Relaxed structures: Pnma SrTa2O6(100) on P21/m ZrSe3(001)

1 cell of SrTa2O6(100) on 2 of ZrSe3(001), with [001] along [100]; the film is strained by −1.3% and −3.4% in the plane and +2.2% along its normal. The learned potential PET-MAD placed the film on the substrate, for up to three pairs of terminations. DFT then relaxed up to 6 Å on each side of the interface, with the rest of the substrate held and the rest of the film rigid, and the same atoms of each slab alone.

The interface (48 O, 36 Se, 8 Sr, 16 Ta and 12 Zr atoms), relaxed in r2SCAN+rVV10:
120
Lattice="0 5.4177 0 -7.522 0 0 0 0 64" pbc="T T F"
Se -6.589 2.155 7.236
Se -2.828 2.155 7.236
Se -6.58 5.232 7.211
Se -2.819 5.232 7.211
Zr -4.704 0.978 8.856
Zr -0.943 0.978 8.856
Se -4.701 3.69 9.843
Se -0.94 3.69 9.843
Se -6.583 0.977 10.838
Se -2.822 0.977 10.838
Zr -6.582 3.688 11.825
Zr -2.821 3.688 11.825
Se -4.701 2.49 13.429
Se -0.94 2.49 13.429
Se -4.701 4.844 13.486
Se -0.94 4.844 13.486
Se -6.582 1.056 16.666
Se -2.821 1.056 16.666
Se -6.582 3.41 16.723
Se -2.821 3.41 16.723
Zr -4.701 2.211 18.328
Zr -0.94 2.211 18.328
Se -4.701 4.924 19.3
Se -0.94 4.924 19.3
Se -6.582 2.209 20.316
Se -2.821 2.209 20.316
Zr -6.582 4.922 21.289
Zr -2.821 4.922 21.289
Se -4.701 3.724 22.893
Se -0.94 3.724 22.893
Se -4.701 0.66 22.951
Se -0.94 0.66 22.951
Se -6.582 2.29 26.13
Se -2.821 2.29 26.13
Se -6.582 4.644 26.187
Se -2.821 4.644 26.187
Zr -4.701 3.445 27.792
Zr -0.94 3.445 27.792
Se -4.706 0.742 28.749
Se -0.945 0.742 28.773
Se -6.578 3.441 29.78
Se -2.83 3.44 29.78
Zr -6.557 0.736 30.75
Zr -2.862 0.737 30.751
Se -4.727 4.928 32.314
Se -0.967 4.93 32.277
Se -0.926 1.857 32.448
Se -4.691 1.852 32.487
O -6.641 4.701 35.064
O -3.193 4.706 35.06
Sr -1.161 3.46 35.307
O -4.923 1.304 35.929
O -1.162 0.695 35.986
Ta -6.682 0.596 36.296
Ta -3.166 0.597 36.298
O -7.141 2.491 37.063
O -2.708 2.489 37.064
O -6.423 5.166 37.931
O -3.431 5.164 37.93
O -4.927 2.966 38.708
Ta -6.852 3.33 38.706
Ta -3.001 3.329 38.707
O -1.166 4 38.847
Sr -4.929 0.65 39.859
O -7.099 1.949 40.032
O -2.761 1.947 40.034
O -6.532 4.366 40.57
O -3.32 4.365 40.569
Sr -1.165 0.245 40.796
O -4.934 2.33 41.734
Ta -6.779 2.977 41.897
Ta -3.111 2.97 41.895
O -1.17 3.354 41.933
O -7.207 1.191 42.722
O -2.646 1.197 42.725
O -6.41 3.907 43.509
O -3.447 3.902 43.512
Ta -6.865 0.263 44.339
Ta -3.011 0.267 44.338
O -4.928 0.643 44.305
O -1.17 5.04 44.503
Sr -4.924 2.956 45.438
O -7.078 1.657 45.666
O -2.769 1.658 45.664
O -6.532 4.658 46.193
O -3.318 4.657 46.196
Sr -1.165 3.36 46.418
O -4.918 1.273 47.358
Ta -6.741 0.634 47.521
Ta -3.072 0.631 47.522
O -1.159 0.248 47.558
O -7.205 2.409 48.347
O -2.644 2.415 48.344
O -6.403 5.122 49.138
O -3.441 5.12 49.137
O -4.923 2.96 49.927
Ta -6.838 3.338 49.962
Ta -2.985 3.344 49.963
O -1.16 3.981 50.126
Sr -4.927 0.649 51.062
O -7.082 1.947 51.286
O -2.773 1.951 51.29
O -6.523 4.374 51.821
O -3.325 4.377 51.821
Sr -1.164 0.258 52.042
O -4.926 2.324 52.998
O -1.165 3.323 53.14
Ta -6.756 3 53.154
Ta -3.095 3.001 53.154
O -7.16 1.161 53.949
O -2.692 1.163 53.951
O -6.476 3.861 54.779
O -3.378 3.861 54.781
Ta -6.917 0.336 55.598
Ta -2.938 0.335 55.599
O -4.928 0.133 55.995
O -1.166 5.088 55.962
Sr -4.927 2.958 56.567
O -6.912 1.683 56.79
O -2.942 1.678 56.792

The strained slab of Pnma SrTa2O6(100) alone (48 O, 8 Sr and 16 Ta atoms), relaxed in r2SCAN+rVV10:
72
Lattice="0 5.4177 0 -7.522 0 0 0 0 35.84" pbc="T T F"
O -6.709 4.656 7.077
O -3.181 4.655 7.079
Sr -1.184 3.393 7.283
O -1.184 0.78 7.863
O -4.944 1.268 7.88
Ta -6.708 0.588 8.264
Ta -3.182 0.587 8.264
O -7.156 2.48 9.069
O -2.732 2.478 9.07
O -6.461 5.178 9.91
O -3.429 5.177 9.911
O -4.944 2.992 10.702
Ta -6.869 3.337 10.699
Ta -3.014 3.338 10.701
O -1.182 4.011 10.842
Sr -4.945 0.66 11.841
O -7.113 1.96 12.026
O -2.779 1.958 12.028
O -6.548 4.38 12.564
O -3.336 4.38 12.563
Sr -1.181 0.26 12.79
O -4.951 2.345 13.728
Ta -6.795 2.991 13.891
Ta -3.127 2.984 13.889
O -1.186 3.368 13.927
O -7.223 1.206 14.716
O -2.663 1.212 14.719
O -6.426 3.921 15.503
O -3.463 3.917 15.506
Ta -6.882 0.277 16.333
Ta -3.028 0.281 16.332
O -4.944 0.658 16.299
O -1.187 5.054 16.497
Sr -4.941 2.97 17.432
O -7.094 1.671 17.66
O -2.785 1.672 17.659
O -6.548 4.673 18.187
O -3.334 4.671 18.19
Sr -1.181 3.374 18.412
O -4.934 1.287 19.352
Ta -6.757 0.648 19.515
Ta -3.088 0.645 19.516
O -1.175 0.262 19.552
O -7.221 2.424 20.34
O -2.66 2.429 20.338
O -6.42 5.136 21.132
O -3.457 5.134 21.131
O -4.939 2.974 21.921
Ta -6.854 3.353 21.956
Ta -3.001 3.358 21.957
O -1.176 3.995 22.12
Sr -4.943 0.663 23.056
O -7.098 1.962 23.28
O -2.789 1.966 23.284
O -6.539 4.388 23.815
O -3.342 4.392 23.815
Sr -1.181 0.272 24.036
O -4.942 2.338 24.992
Ta -6.772 3.014 25.148
Ta -3.111 3.015 25.148
O -1.181 3.337 25.134
O -7.176 1.175 25.943
O -2.709 1.177 25.945
O -6.492 3.875 26.773
O -3.394 3.875 26.775
Ta -2.954 0.349 27.593
Ta -6.933 0.351 27.592
O -4.944 0.147 27.989
O -1.182 5.103 27.956
Sr -4.943 2.972 28.561
O -6.929 1.697 28.784
O -2.958 1.693 28.786
